Relaxed point defects in HgCd3Te4 (P-43m)

Each is one defect in a periodic cell, named by the atoms that it adds and removes. Nearby atoms may have rearranged, and its site needn't be the most stable one. Unless it was free, the lattice is the bulk crystal's, which may come from another functional.

Cd in place of one Te atom (Cd19Hg6Te23, charge -3, atomic moments summing to 0.5 μB), relaxed in r2SCAN+rVV10:
48
Lattice="6.5193 -6.5193 6.5193 6.5193 -6.5193 -6.5193 6.5193 13.0386 0" pbc="T T T"
Cd 6.727 -5.685 -5.17
Te 8.28 1.617 -4.92
Te 11.501 4.975 -4.939
Cd 9.134 -3.918 -4.344
Cd 9.596 -6.472 -3.486
Cd 6.391 -3.492 -3.475
Cd 12.941 -3.253 -3.26
Cd 9.809 -0.108 -3.249
Cd 12.968 3.275 -3.232
Cd 9.789 6.439 -3.24
Te 8.047 -1.755 -1.71
Te 14.695 -1.654 -1.681
Te 4.917 1.675 -1.687
Te 11.436 -5.009 -1.609
Te 11.373 1.596 -1.595
Te 8.074 4.88 -1.639
Te 14.645 4.91 -1.637
Te 11.281 8.163 -1.55
Te 11.531 -11.526 -1.493
Hg 2.099 1.762 -0.5
Cd 9.829 -9.795 -0.114
Hg 13.154 -6.599 -0.056
Cd 9.765 -3.332 -0.067
Hg 6.468 -0.036 -0.098
Hg 6.495 -6.48 0.03
Cd 16.405 -3.245 -0.045
Hg 13.073 -0.056 0.006
Cd 9.719 3.276 -0.01
Cd 9.636 9.885 -0.034
Hg 6.381 6.464 0.158
Te 4.666 4.661 1.539
Te 11.343 -8.118 1.59
Te 4.876 -1.667 1.629
Te 11.373 -1.663 1.602
Te 8.095 1.635 1.613
Te 14.725 1.608 1.603
Te 11.379 4.866 1.648
Te 8.141 -4.873 1.685
Te 8.128 8.168 1.687
Cd 13.078 -3.33 3.172
Cd 9.696 -0.018 3.244
Cd 13.137 3.271 3.245
Cd 9.77 -6.593 3.324
Cd 9.849 6.622 3.312
Cd 6.465 -3.233 3.355
Te 11.436 1.605 4.806
Te 8.285 -1.736 4.919
Te 14.483 4.997 4.962
